Relaxed structures from a DFT study of an O vacancy near the interface of amorphous SiO2 on amorphous InGaZnO4 (model 2)

They can include metastable forms and reference structures, such as a clean host or a free molecule. Learned potentials proposed many of the starting structures, and made any amorphous part.

A reaction's end (FGa20HIn20O149Si35Zn20), relaxed in r2SCAN:
246
Lattice="11 0 0 0 11 0 0 0 26.7144" pbc="T T T"
In 8.399 5.763 0.092
O 3.511 9.039 0.143
In 10.985 9.025 0.059
Zn 9.019 1.146 0.24
O 6.982 1.427 0.156
O 7.247 3.93 0.528
Zn 10.724 3.498 0.62
O 6.717 6.894 0.743
O 6.795 9.467 0.903
Zn 5.891 0.153 0.988
O 9.742 10.534 0.996
Ga 2.538 10.507 1.109
Zn 2.649 7.549 1.233
O 9.725 7.799 1.288
Zn 2.35 2.543 1.729
O 3.957 6.241 1.689
O 4.223 0.034 1.797
O 9.53 2.397 1.789
O 1.432 9.163 1.812
O 1.014 4.064 2.017
O 9.075 5.319 2.097
O 1.621 0.84 2.157
In 8.487 9.227 2.269
Zn 10.702 6.556 2.356
Zn 10.561 0.723 2.452
In 7.891 3.434 2.588
In 5.72 6.662 2.591
O 1.484 6.828 2.944
O 3.536 3.326 2.956
In 2.842 5.243 3.193
O 6.6 2.004 3.37
O 7.468 7.643 3.458
Ga 4.558 10.266 3.475
O 8.936 10.82 3.543
O 6.749 5.069 3.646
Ga 1.623 8.588 3.642
O 3.526 8.759 3.71
In 0.06 3.616 3.805
Ga 8.488 5.983 3.84
O 6.362 10.195 3.756
Zn 4.815 2.404 4.024
Zn 1.914 0.833 4.268
O 0.161 1.642 4.25
Ga 7.36 0.67 4.435
O 9.142 4.07 4.408
O 4.437 6.266 4.415
O 10.065 6.737 4.425
O 3.853 0.636 4.494
O 0.911 10.019 4.62
O 1.542 4.647 5.081
Zn 6.881 8.687 5.117
Zn 10.083 0.103 5.159
Ga 5.726 5.151 5.335
Ga 3.717 7.726 5.454
O 1.79 7.788 5.546
O 4.559 3.656 5.592
O 8.627 1.35 5.657
O 5.025 9.029 5.962
Ga 2.764 3.63 6.144
In 0.249 6.344 6.12
O 6.646 6.743 6.127
O 8.308 9.579 6.095
O 6.171 0.979 6.243
O 2.361 1.812 6.297
In 9.025 3.255 6.418
O 7.034 4.234 6.417
In 4.293 0.1 6.52
Ga 1.089 9.496 6.466
O 10.987 10.989 6.939
O 3.977 6.684 7.027
O 9.547 5.321 7.125
Zn 7.852 0.403 7.296
Zn 6.148 2.698 7.286
Ga 7.728 5.806 7.33
O 2.688 9.902 7.268
Ga 0.887 1.504 7.431
O 10.883 3.039 7.415
O 10.869 8.336 7.444
Zn 5.562 7.766 7.49
Ga 9.048 8.85 7.574
O 2.817 4.134 7.903
O 8.04 2.289 8.146
O 1.061 6.105 8.179
Ga 2.971 5.973 8.367
O 8.204 7.415 8.356
O 4.408 0.652 8.591
Zn 10.954 4.54 8.654
O 8.377 10.142 8.779
Zn 3.334 2.531 8.885
O 5.407 3.081 9.025
O 5.421 8.769 9.047
O 1.651 1.477 9.113
O 7.197 5.253 9.075
Ga 0.665 7.837 9.223
In 3.54 9.736 9.177
O 2.575 7.758 9.522
Ga 8.586 2.729 9.829
O 4.181 5.778 9.812
Ga 8.712 6.196 9.823
Ga 5.662 4.662 9.941
O 0.507 9.598 10.04
Zn 9.843 10.61 10
O 9.953 1.54 10.176
O 9.494 4.411 10.175
O 10.335 7.089 10.239
In 7.041 8.98 10.29
In 5.265 1.368 10.442
Ga 0.677 2.038 10.544
O 3.684 2.679 10.869
O 1.024 3.839 10.922
O 7.36 2.196 11.138
Ga 3.707 7.098 11.125
O 3.506 10.646 11.053
O 7.883 7.157 11.173
O 6.108 10.655 11.306
O 8.746 9.788 11.509
Ga 2.737 3.938 11.707
In 1.579 10.169 11.738
O 5.955 4.762 11.766
O 5.308 7.893 11.857
Zn 10.575 4.731 11.973
O 0.884 1.144 12.129
In 9.669 8.005 12.224
O 2.717 8.311 12.224
O 3.004 5.711 12.253
In 7.645 0.422 12.454
Zn 6.968 3.433 12.735
In 4.42 9.678 12.742
In 6.684 6.46 12.776
O 10.762 6.368 12.888
Zn 1.47 7.118 13.142
O 0.344 9.085 13.318
O 6.234 1.861 13.525
O 2.583 3.454 13.483
O 8.054 4.812 13.669
O 10.372 3.643 13.804
O 8.122 7.72 13.769
O 2.487 10.513 13.774
O 8.985 0.735 13.894
In 0.908 2.17 13.912
O 5.692 10.47 14.164
In 3.457 5.117 14.304
O 5.294 6.249 14.427
Si 1.183 9.901 14.486
Si 5.683 0.974 14.775
Si 9.158 4.237 14.762
O 0.184 0.088 14.99
O 2.235 6.653 14.988
Si 9.553 10.995 15.179
O 4.224 1.478 15.258
Si 8.218 8.111 15.329
O 8.999 9.507 15.411
O 8.342 3.048 15.522
O 1.686 2.275 15.737
O 4.129 8.286 15.685
Si 5.351 7.219 15.756
O 1.527 9.017 15.789
O 6.699 8.059 15.91
Si 2.595 7.843 16.038
O 6.665 1.115 16.074
Si 3.205 2.352 16.133
O 3.904 3.936 16.132
O 9.05 7.122 16.285
O 9.25 0.802 16.542
Si 8.026 1.848 16.551
F 1.397 4.764 16.759
Si 9.349 5.646 16.854
O 5.083 6.174 16.967
H 0.83 5.248 17.343
Si 4.623 4.697 17.431
O 2.574 7.48 17.597
O 3.216 1.938 17.688
O 8.15 5.074 17.808
O 5.878 3.826 17.879
O 10.529 5.958 18.018
O 7.984 2.421 18.061
O 0.776 0.719 18.382
Si 7.368 3.838 18.51
O 3.618 4.796 18.665
Si 2.038 1.721 18.767
O 1.383 3.117 19.249
Si 2.526 7.867 19.165
O 9.868 9.727 19.202
O 2.944 9.398 19.449
Si 10.861 0 19.527
Si 10.781 6.447 19.589
O 1.04 7.453 19.629
O 2.893 1.026 19.961
O 3.553 6.997 20.039
O 7.359 3.943 20.116
Si 3.747 5.409 20.164
O 9.925 1.079 20.316
O 9.606 7.346 20.274
O 0.077 5.081 20.426
Si 9.259 8.923 20.524
Si 2.543 10.556 20.522
Si 1.216 3.93 20.635
O 0.945 10.464 20.622
O 5.202 5.227 20.77
O 7.672 8.991 20.912
O 2.599 4.685 21.032
Si 6.471 4.459 21.376
O 7.769 0.482 21.836
Si 9.393 0.516 21.751
O 0.931 2.819 21.771
O 9.8 9.893 21.772
O 3.183 10.435 21.972
O 5.89 3.224 22.241
Si 7.232 9.962 22.176
O 7.312 5.485 22.265
O 5.641 9.838 22.286
O 10.031 1.423 22.922
Si 4.402 10.579 23.002
Si 0.432 2.211 23.174
O 4.883 1.078 23.352
O 9.599 4.96 23.396
O 8.831 7.381 23.362
Si 8.25 5.867 23.523
Si 5.316 2.605 23.602
O 7.837 9.698 23.668
O 1.373 1.187 24.027
O 3.96 3.338 24.173
O 0.432 3.436 24.212
O 0.931 5.967 24.278
Si 8.868 8.653 24.368
O 3.9 9.898 24.368
Si 10.76 4.861 24.492
O 6.464 2.792 24.746
O 3.198 7.34 24.8
O 10.301 9.171 24.83
O 7.549 5.629 24.929
Si 2.045 6.355 25.39
Si 3.991 8.643 25.373
O 5.571 8.296 25.459
Si 1.204 1.252 25.656
Si 3.467 3.505 25.705
O 8.153 8.181 25.776
O 2.759 4.943 25.902
O 10.223 4.882 26.044
O 10.787 1.817 26.203
O 2.382 2.348 26.242
O 1.531 10.793 26.265
Si 6.372 2.888 26.369
Si 6.737 8.238 26.545
O 1.289 7.128 26.593
O 4.765 3.163 26.659

A reaction's end (FGa20HIn20O149Si35Zn20), relaxed in r2SCAN:
246
Lattice="11 0 0 0 11 0 0 0 26.7144" pbc="T T T"
In 8.384 5.812 0.1
In 10.979 9.035 0.079
Zn 9.011 1.165 0.228
O 6.975 1.474 0.16
O 3.517 9.049 0.184
Zn 10.704 3.531 0.606
O 7.224 3.977 0.554
O 6.675 6.92 0.747
O 6.773 9.504 0.914
Zn 5.893 0.207 1.01
O 9.721 10.549 0.986
Ga 2.527 10.525 1.106
Zn 2.649 7.564 1.256
O 9.708 7.808 1.297
Zn 2.335 2.541 1.708
O 3.933 6.22 1.67
O 4.21 0.066 1.787
O 9.528 2.414 1.785
O 1.411 9.187 1.812
O 1.006 4.073 2.003
O 9.067 5.327 2.087
O 1.603 0.847 2.156
Zn 10.685 6.553 2.348
In 8.463 9.225 2.264
Zn 10.544 0.719 2.438
In 7.872 3.427 2.578
In 5.689 6.646 2.582
O 1.465 6.832 2.928
O 3.511 3.31 2.952
In 2.804 5.226 3.16
O 6.58 1.974 3.333
O 7.442 7.627 3.444
Ga 4.541 10.242 3.438
O 8.913 10.806 3.532
O 6.727 5.053 3.618
Ga 1.598 8.588 3.628
O 3.508 8.736 3.673
O 6.342 10.168 3.729
In 0.031 3.593 3.77
Ga 8.466 5.977 3.819
Zn 4.794 2.367 3.986
O 0.13 1.627 4.235
Zn 1.894 0.828 4.26
Ga 7.33 0.645 4.417
O 9.12 4.064 4.379
O 4.407 6.234 4.393
O 10.037 6.744 4.405
O 3.838 0.603 4.47
O 0.889 10.011 4.609
O 1.521 4.631 5.039
Zn 10.063 0.082 5.136
Zn 6.863 8.667 5.094
Ga 5.704 5.121 5.298
Ga 3.687 7.693 5.424
O 1.765 7.772 5.516
O 8.606 1.326 5.628
O 4.552 3.615 5.57
O 5.004 8.985 5.924
Ga 2.74 3.599 6.091
In 0.233 6.328 6.071
O 6.619 6.71 6.097
O 8.279 9.554 6.088
O 6.162 0.92 6.181
O 2.333 1.782 6.245
In 9.001 3.222 6.376
O 7.031 4.209 6.358
In 4.285 0.025 6.47
Ga 1.055 9.472 6.45
O 10.951 10.96 6.922
O 3.938 6.657 6.999
O 9.53 5.298 7.066
Zn 6.126 2.657 7.152
O 2.663 9.852 7.235
Zn 7.851 0.372 7.275
O 10.866 3.009 7.331
Ga 7.72 5.781 7.282
Ga 0.862 1.476 7.385
O 10.839 8.31 7.423
Zn 5.537 7.719 7.452
Ga 9.019 8.819 7.564
O 2.767 4.098 7.848
O 8.034 2.245 8.118
O 1.02 6.076 8.128
Ga 2.914 5.936 8.32
O 8.181 7.373 8.334
O 4.395 0.564 8.517
Zn 10.891 4.518 8.537
Zn 3.319 2.48 8.796
O 8.346 10.104 8.775
O 5.382 3.046 8.863
O 7.194 5.194 9.016
O 5.402 8.724 8.999
O 1.637 1.444 9.054
In 3.506 9.658 9.142
Ga 0.624 7.8 9.2
O 2.523 7.709 9.518
Ga 8.594 2.666 9.807
Ga 5.601 4.633 9.762
O 4.102 5.722 9.759
Ga 8.695 6.129 9.792
O 0.455 9.538 10.046
Zn 9.809 10.568 10.002
O 9.534 4.35 10.091
O 9.966 1.493 10.169
O 10.305 7.024 10.202
In 5.33 1.261 10.266
In 7.004 8.893 10.267
Ga 0.709 1.966 10.53
O 3.77 2.561 10.727
O 1.172 3.702 11.041
O 3.464 10.532 11.012
O 7.301 2.077 11.061
Ga 3.637 7.026 11.132
O 7.843 7.068 11.143
O 6.072 10.572 11.277
O 8.714 9.706 11.502
O 5.792 4.765 11.604
Ga 2.975 3.862 11.661
In 1.555 10.059 11.745
O 5.271 7.843 11.8
Zn 10.732 4.727 11.854
O 0.939 1.061 12.102
O 2.99 5.631 12.245
In 9.647 7.936 12.198
O 2.688 8.215 12.275
In 7.588 0.29 12.478
Zn 6.409 3.267 12.484
In 6.594 6.389 12.714
In 4.388 9.625 12.724
O 10.732 6.318 12.827
O 10.151 3.162 13.282
Zn 1.431 7.033 13.285
O 3.275 3.154 13.354
O 0.37 8.996 13.361
O 7.798 4.46 13.464
O 6.314 1.796 13.603
In 1.238 2.331 13.696
O 8.132 7.523 13.74
O 2.502 10.483 13.752
O 8.826 0.473 14.029
Si 8.866 3.509 14.11
F 1.208 4.481 14.084
O 5.719 10.411 14.135
In 3.333 4.997 14.319
O 5.279 6.18 14.396
Si 1.215 9.867 14.503
Si 5.71 0.886 14.819
O 0.162 10.977 15.025
O 2.307 6.63 15.125
Si 9.565 10.749 15.245
Si 8.333 7.813 15.32
O 4.267 1.331 15.378
O 9.151 9.197 15.483
O 1.744 2.275 15.622
O 8.574 2.951 15.558
Si 5.42 7.111 15.744
O 4.249 8.239 15.761
O 1.653 9.03 15.807
O 6.829 7.851 15.939
O 6.708 1.098 16.096
Si 3.229 2.28 16.146
O 9.135 6.629 16.078
Si 2.698 7.854 16.119
O 3.921 3.857 16.177
O 9.223 0.564 16.608
Si 8.113 1.719 16.579
H 10.445 4.623 16.765
O 5.144 6.075 16.957
Si 9.576 5.671 17.308
Si 4.694 4.614 17.443
O 3.128 1.917 17.706
O 2.608 7.573 17.697
O 5.964 3.763 17.905
O 8.085 2.367 18.049
O 8.263 5.021 18.015
O 10.37 6.533 18.415
O 0.712 0.816 18.475
Si 7.443 3.75 18.576
O 3.672 4.773 18.661
Si 1.992 1.796 18.833
O 1.388 3.228 19.287
Si 2.656 7.955 19.264
O 9.849 9.799 19.392
Si 10.841 0.084 19.644
O 3.061 9.492 19.55
Si 10.9 6.686 19.93
O 1.233 7.583 19.91
O 2.862 1.128 20.032
O 3.743 7.036 20.009
Si 3.853 5.44 20.135
O 7.401 3.758 20.187
O 9.921 1.189 20.423
O 0.168 5.208 20.565
Si 2.561 10.643 20.587
Si 1.291 4.037 20.69
O 5.322 5.206 20.687
O 0.965 10.518 20.678
O 9.829 7.541 20.794
Si 9.325 9.071 20.788
O 2.702 4.764 21.041
O 7.723 9.111 21.089
Si 6.516 4.405 21.386
O 1.008 2.917 21.821
Si 9.369 0.697 21.876
O 7.747 0.617 21.98
O 9.831 10.106 21.982
O 3.179 10.543 22.046
O 5.838 3.239 22.269
O 7.357 5.441 22.264
Si 7.229 10.086 22.317
O 5.639 9.927 22.385
O 10.002 1.662 22.999
Si 4.383 10.649 23.088
Si 0.463 2.338 23.217
O 9.63 5.046 23.42
O 8.726 7.444 23.396
O 4.858 1.133 23.483
Si 8.242 5.896 23.538
Si 5.291 2.666 23.653
O 7.825 9.802 23.807
O 1.363 1.251 24.036
O 3.939 3.416 24.203
O 0.505 3.547 24.271
O 0.934 6.067 24.292
Si 8.841 8.689 24.425
O 3.856 9.943 24.429
Si 10.78 4.952 24.523
O 6.456 2.874 24.771
O 3.217 7.365 24.829
O 7.54 5.631 24.939
O 10.298 9.155 24.857
Si 2.047 6.404 25.415
Si 3.989 8.676 25.405
O 5.574 8.348 25.456
Si 1.196 1.282 25.663
Si 3.446 3.553 25.735
O 8.147 8.186 25.831
O 2.725 4.981 25.939
O 10.227 4.955 26.067
O 10.775 1.848 26.197
O 2.372 2.377 26.261
O 1.527 10.821 26.262
Si 6.356 2.938 26.39
O 1.288 7.173 26.614
Si 6.713 8.271 26.565
O 4.747 3.201 26.684

A reaction's end (FGa20HIn20O149Si35Zn20), relaxed in r2SCAN:
246
Lattice="11 0 0 0 11 0 0 0 26.7144" pbc="T T T"
In 8.403 5.764 0.09
O 3.507 9.044 0.145
In 10.983 9.03 0.057
Zn 9.021 1.152 0.23
O 6.978 1.433 0.152
O 7.245 3.936 0.529
Zn 10.729 3.502 0.613
O 6.726 6.898 0.746
O 6.789 9.471 0.906
Zn 5.889 0.16 0.988
O 9.741 10.54 0.99
Ga 2.535 10.514 1.105
Zn 2.648 7.552 1.233
O 9.725 7.804 1.287
Zn 2.352 2.547 1.727
O 3.959 6.246 1.688
O 4.221 0.039 1.798
O 9.531 2.401 1.778
O 1.43 9.17 1.81
O 1.015 4.067 2.013
O 9.079 5.321 2.094
O 1.62 0.847 2.153
In 8.486 9.231 2.267
Zn 10.559 0.728 2.449
Zn 10.702 6.563 2.357
In 7.893 3.434 2.587
In 5.722 6.665 2.591
O 1.487 6.832 2.94
O 3.539 3.331 2.952
In 2.845 5.247 3.194
O 6.6 2.005 3.369
O 7.47 7.645 3.458
Ga 4.557 10.269 3.476
O 8.937 10.825 3.539
O 6.751 5.071 3.644
Ga 1.623 8.592 3.641
O 3.526 8.762 3.71
In 0.063 3.62 3.803
Ga 8.489 5.984 3.838
O 6.361 10.197 3.758
Zn 4.814 2.405 4.025
O 0.161 1.645 4.248
Zn 1.913 0.835 4.269
Ga 7.361 0.672 4.433
O 9.143 4.069 4.405
O 4.438 6.268 4.416
O 10.069 6.733 4.425
O 3.852 0.637 4.498
O 0.912 10.021 4.621
O 1.544 4.647 5.081
Zn 6.88 8.687 5.118
Zn 10.083 0.102 5.158
Ga 5.727 5.151 5.334
Ga 3.716 7.726 5.457
O 1.789 7.788 5.545
O 4.558 3.657 5.592
O 8.627 1.351 5.656
O 5.025 9.028 5.963
Ga 2.763 3.627 6.147
In 0.249 6.344 6.126
O 6.643 6.741 6.128
O 8.315 9.576 6.087
O 6.169 0.979 6.247
O 2.36 1.809 6.303
In 9.03 3.256 6.418
O 7.036 4.233 6.414
In 4.293 0.097 6.526
Ga 1.09 9.496 6.468
O 10.987 10.988 6.939
O 3.972 6.685 7.032
O 9.548 5.319 7.125
Zn 7.853 0.404 7.294
Zn 6.151 2.7 7.289
Ga 7.729 5.805 7.328
O 2.688 9.897 7.273
Ga 0.886 1.501 7.439
O 10.885 3.039 7.422
O 10.871 8.334 7.445
Zn 5.56 7.764 7.493
Ga 9.049 8.849 7.569
O 2.815 4.127 7.906
O 8.044 2.29 8.145
O 1.063 6.105 8.187
O 8.206 7.413 8.35
Ga 2.972 5.966 8.371
O 4.405 0.648 8.602
Zn 10.965 4.533 8.67
O 8.376 10.142 8.771
Zn 3.333 2.519 8.884
O 5.408 3.079 9.027
O 5.418 8.77 9.047
O 1.647 1.469 9.122
O 7.192 5.255 9.073
Ga 0.664 7.836 9.229
In 3.535 9.735 9.187
O 2.573 7.758 9.543
Ga 8.592 2.728 9.828
O 4.174 5.773 9.819
Ga 8.711 6.196 9.819
Ga 5.659 4.662 9.942
O 0.509 9.598 10.041
Zn 9.844 10.604 9.992
O 9.953 1.533 10.183
O 9.49 4.41 10.178
O 10.332 7.091 10.242
In 7.037 8.986 10.289
In 5.274 1.371 10.449
Ga 0.676 2.026 10.558
O 3.679 2.665 10.865
O 1.012 3.835 10.917
O 7.365 2.193 11.134
Ga 3.69 7.096 11.134
O 3.49 10.618 11.072
O 7.875 7.16 11.161
O 6.105 10.653 11.312
O 8.745 9.787 11.497
Ga 2.723 3.919 11.7
O 5.945 4.752 11.769
In 1.562 10.16 11.756
O 5.289 7.883 11.865
Zn 10.556 4.709 11.993
O 0.887 1.145 12.152
In 9.664 8.003 12.223
O 2.988 5.697 12.251
O 2.694 8.285 12.27
In 7.655 0.422 12.446
Zn 6.981 3.428 12.736
In 6.692 6.451 12.765
In 4.399 9.658 12.762
O 10.753 6.36 12.892
Zn 1.464 7.071 13.172
O 0.309 9.104 13.313
O 6.222 1.85 13.499
O 2.591 3.433 13.476
O 8.068 4.807 13.645
O 8.107 7.734 13.749
O 10.368 3.623 13.804
O 2.464 10.505 13.804
O 8.996 0.706 13.892
In 0.905 2.162 13.947
O 5.641 10.473 14.18
In 3.499 5.096 14.269
O 5.312 6.224 14.425
Si 1.158 9.882 14.497
Si 5.655 0.985 14.757
Si 9.158 4.24 14.772
O 0.188 0.086 15.038
O 2.195 6.523 15.071
O 4.195 1.527 15.223
Si 9.544 10.979 15.194
Si 8.207 8.098 15.319
O 9.018 9.479 15.417
O 8.313 3.046 15.507
O 4.08 8.243 15.613
Si 5.344 7.228 15.731
O 1.674 2.433 15.779
O 1.483 8.936 15.762
O 6.67 8.102 15.868
Si 2.567 7.783 16.04
O 6.628 1.128 16.055
Si 3.208 2.392 16.136
O 3.891 3.975 16.159
O 8.989 7.07 16.255
O 9.204 0.784 16.545
Si 7.997 1.85 16.544
Si 9.39 5.618 16.859
O 5.099 6.209 16.969
F 10.474 3.395 17.437
Si 4.634 4.741 17.441
O 2.611 7.499 17.614
O 3.236 1.909 17.675
O 8.171 5.045 17.799
O 5.863 3.869 17.928
O 10.52 6.061 17.993
O 7.9 2.385 18.062
H 0.176 3.363 18.078
O 0.804 0.691 18.377
Si 7.377 3.835 18.513
O 3.577 4.843 18.636
Si 2.07 1.678 18.758
O 1.369 3.101 19.192
Si 2.538 7.878 19.182
O 9.884 9.713 19.202
Si 10.793 6.473 19.543
O 2.969 9.408 19.469
Si 10.872 10.983 19.525
O 1.052 7.483 19.643
O 2.907 1.035 19.98
O 7.389 3.941 20.125
O 3.553 7.003 20.07
Si 3.749 5.414 20.152
O 9.938 1.078 20.294
O 9.63 7.344 20.3
O 0.098 5.08 20.362
Si 9.271 8.914 20.53
Si 2.556 10.557 20.543
Si 1.218 3.932 20.609
O 0.958 10.472 20.63
O 5.211 5.207 20.727
O 7.681 8.99 20.914
O 2.615 4.648 21.005
Si 6.482 4.461 21.365
Si 9.395 0.524 21.731
O 0.93 2.808 21.727
O 7.772 0.489 21.814
O 9.807 9.905 21.766
O 3.187 10.447 21.995
O 5.894 3.234 22.237
Si 7.24 9.97 22.169
O 7.294 5.502 22.265
O 5.647 9.849 22.283
O 10.03 1.439 22.898
Si 4.417 10.59 23.013
Si 0.434 2.219 23.148
O 4.895 1.09 23.356
O 9.592 4.976 23.383
O 8.821 7.398 23.359
Si 8.242 5.883 23.517
Si 5.323 2.62 23.6
O 7.843 9.72 23.664
O 1.372 1.199 24.01
O 3.964 3.351 24.165
O 0.439 3.455 24.17
O 0.925 5.982 24.272
Si 8.867 8.668 24.366
O 3.92 9.912 24.381
Si 10.757 4.871 24.476
O 6.469 2.808 24.745
O 3.19 7.356 24.793
O 10.303 9.178 24.827
O 7.551 5.642 24.928
Si 2.04 6.366 25.383
Si 3.993 8.649 25.376
O 5.568 8.286 25.465
Si 1.204 1.261 25.641
Si 3.467 3.517 25.697
O 8.152 8.2 25.774
O 2.758 4.955 25.891
O 10.223 4.878 26.028
O 10.785 1.829 26.18
O 2.378 2.36 26.227
O 1.533 10.806 26.256
Si 6.37 2.896 26.368
Si 6.738 8.241 26.547
O 1.287 7.134 26.591
O 4.762 3.172 26.654

A reaction's end (FGa20HIn20O149Si35Zn20), relaxed in r2SCAN:
246
Lattice="11 0 0 0 11 0 0 0 26.7144" pbc="T T T"
In 8.344 5.804 0.087
In 10.978 9.038 0.086
Zn 8.993 1.181 0.23
O 6.958 1.479 0.154
O 3.513 9.068 0.166
Zn 10.692 3.552 0.612
O 7.201 3.976 0.557
O 6.633 6.914 0.74
O 6.775 9.505 0.915
Zn 5.886 0.202 0.994
O 9.716 10.564 0.971
Ga 2.526 10.534 1.104
Zn 2.662 7.579 1.262
O 9.719 7.839 1.328
Zn 2.323 2.554 1.729
O 3.934 6.228 1.686
O 4.212 0.068 1.788
O 9.521 2.428 1.785
O 1.431 9.191 1.822
O 0.999 4.089 2.009
O 9.052 5.346 2.081
O 1.602 0.852 2.157
In 8.467 9.249 2.268
Zn 10.545 0.737 2.432
Zn 10.688 6.566 2.355
In 7.876 3.449 2.585
In 5.689 6.658 2.6
O 1.469 6.839 2.939
O 3.481 3.308 3.001
In 2.807 5.24 3.175
O 6.589 1.997 3.34
O 7.446 7.641 3.438
Ga 4.566 10.248 3.437
O 8.931 10.835 3.523
O 6.737 5.067 3.63
Ga 1.627 8.59 3.634
O 3.543 8.736 3.68
O 6.368 10.189 3.73
In 0.043 3.606 3.783
Ga 8.475 5.999 3.824
Zn 4.806 2.377 4
Zn 1.92 0.839 4.248
O 0.148 1.639 4.238
Ga 7.354 0.675 4.419
O 9.135 4.088 4.389
O 4.419 6.237 4.411
O 10.048 6.753 4.419
O 3.87 0.602 4.476
O 0.923 10.017 4.608
Zn 10.082 0.085 5.128
O 1.527 4.65 5.059
Zn 6.887 8.681 5.088
Ga 5.725 5.128 5.313
Ga 3.719 7.702 5.441
O 1.802 7.772 5.526
O 8.642 1.359 5.62
O 4.575 3.625 5.582
O 5.04 8.995 5.939
O 8.329 9.561 6.048
Ga 2.764 3.609 6.077
In 0.245 6.333 6.096
O 6.654 6.727 6.09
O 6.195 0.942 6.195
O 2.353 1.796 6.189
In 9.044 3.263 6.39
O 7.04 4.221 6.384
Ga 1.097 9.479 6.442
In 4.327 0.039 6.481
O 10.98 10.961 6.912
O 3.997 6.663 7.02
O 9.551 5.332 7.111
Zn 6.159 2.668 7.223
O 2.707 9.856 7.234
Zn 7.896 0.393 7.254
Ga 0.895 1.487 7.328
Ga 7.732 5.793 7.288
O 10.912 3.035 7.361
O 10.882 8.304 7.401
Zn 5.587 7.74 7.465
Ga 9.069 8.82 7.518
O 2.803 4.08 7.846
O 8.049 2.277 8.075
O 1.111 6.105 8.15
Ga 2.998 5.905 8.327
O 8.17 7.428 8.338
O 4.464 0.568 8.552
Zn 0.112 4.472 8.659
O 8.432 10.128 8.724
Zn 3.395 2.474 8.803
O 1.728 1.401 8.966
O 5.423 3.011 8.97
O 7.19 5.239 9.03
O 5.438 8.71 9.039
In 3.552 9.689 9.144
Ga 0.709 7.798 9.184
O 2.625 7.729 9.579
Ga 8.641 2.683 9.74
O 4.128 5.661 9.806
Ga 8.745 6.137 9.757
Ga 5.658 4.606 9.856
Zn 9.965 10.543 9.899
O 10.007 1.488 10.015
O 0.635 9.557 9.97
O 9.524 4.363 10.071
O 10.324 7.092 10.135
In 7.15 8.892 10.169
In 5.256 1.246 10.436
Ga 0.742 1.981 10.37
O 1.121 3.814 10.636
O 3.691 2.59 10.797
O 7.405 2.076 11.019
O 3.597 10.596 11.046
Ga 3.717 7.067 11.113
O 7.923 7.074 11.143
O 6.204 10.523 11.272
O 8.869 9.7 11.404
Ga 2.797 3.953 11.542
O 5.879 4.692 11.69
In 1.658 10.082 11.734
Zn 10.673 4.599 11.79
O 5.358 7.755 11.811
O 0.9 1.024 11.888
O 2.977 5.708 12.207
In 9.71 7.886 12.185
In 7.808 0.369 12.273
O 2.82 8.332 12.349
Zn 6.807 3.273 12.564
In 4.624 9.584 12.638
In 6.737 6.319 12.723
O 10.901 6.253 12.66
O 10.317 3.064 13.16
Zn 1.503 7.083 13.191
O 6.089 1.69 13.299
O 2.614 3.413 13.305
O 0.341 8.979 13.293
O 8.086 4.5 13.372
In 1.149 1.897 13.719
O 8.245 7.457 13.788
O 2.165 10.791 13.803
O 8.548 0.169 14.079
Si 9.298 3.802 14.204
In 3.449 5.051 14.225
O 5.437 10.421 14.293
O 5.321 6.119 14.378
Si 1.029 9.884 14.495
Si 5.552 0.983 14.675
F 10.226 4.86 14.916
O 2.211 6.523 15.064
O 10.943 10.94 15.075
O 4.106 1.572 15.166
Si 9.354 10.645 15.332
O 8.68 2.856 15.359
Si 8.298 7.748 15.385
O 1.581 2.47 15.597
O 4.146 8.154 15.648
Si 5.377 7.104 15.705
O 1.582 8.972 15.695
O 9.168 9.075 15.652
O 6.741 7.916 15.832
O 6.544 1.374 15.913
Si 2.604 7.783 16.036
Si 3.087 2.408 16.079
O 3.803 3.974 16.137
O 8.92 6.575 16.279
Si 8.013 1.82 16.423
O 8.937 0.511 16.623
O 5.136 6.1 16.948
H 10.216 4.553 17.215
Si 4.606 4.662 17.429
O 3.044 1.977 17.621
Si 9.364 5.686 17.552
O 2.539 7.561 17.626
O 8.011 2.489 17.893
O 5.809 3.733 17.902
O 8.003 5.134 18.249
O 0.663 0.873 18.474
Si 7.282 3.735 18.592
O 3.591 4.848 18.645
O 10.16 6.641 18.578
Si 1.96 1.842 18.804
Si 2.623 7.972 19.192
O 1.384 3.268 19.309
O 2.993 9.523 19.445
O 9.854 9.833 19.444
Si 10.818 0.143 19.665
O 2.881 1.149 19.948
O 3.744 7.098 19.948
O 1.226 7.578 19.871
Si 10.87 6.733 20.017
Si 3.832 5.502 20.118
O 7.231 3.578 20.198
O 9.89 1.243 20.441
Si 2.564 10.672 20.518
O 0.15 5.237 20.605
Si 1.291 4.081 20.71
O 5.304 5.242 20.659
O 0.97 10.598 20.682
Si 9.362 9.133 20.864
O 2.691 4.838 21.045
O 9.92 7.629 20.971
O 7.758 9.156 21.145
Si 6.437 4.359 21.38
O 1.04 2.954 21.844
Si 9.357 0.768 21.909
O 7.739 0.659 22.048
O 9.855 10.194 22.035
O 3.23 10.539 21.951
O 7.358 5.346 22.239
O 5.69 3.257 22.284
O 5.662 9.935 22.436
Si 7.248 10.116 22.376
O 9.993 1.751 23.012
Si 4.363 10.637 23.07
Si 0.473 2.383 23.236
O 9.63 5.066 23.425
O 8.622 7.423 23.396
O 4.79 1.123 23.512
Si 8.203 5.853 23.526
Si 5.209 2.661 23.677
O 7.854 9.815 23.858
O 1.348 1.272 24.049
O 3.866 3.409 24.239
O 0.52 3.583 24.298
O 0.929 6.094 24.31
Si 8.824 8.644 24.44
O 3.783 9.898 24.37
Si 10.773 4.98 24.535
O 6.393 2.87 24.774
O 7.503 5.572 24.925
O 3.239 7.331 24.858
O 10.301 9.053 24.857
Si 2.04 6.407 25.441
O 5.575 8.398 25.445
Si 3.979 8.675 25.391
Si 1.171 1.289 25.677
Si 3.407 3.554 25.776
O 8.136 8.138 25.851
O 2.687 4.979 25.988
O 10.208 4.979 26.076
O 10.751 1.866 26.196
O 2.344 2.373 26.299
O 1.5 10.825 26.269
Si 6.326 2.941 26.395
O 1.289 7.189 26.634
Si 6.697 8.272 26.571
O 4.719 3.204 26.711
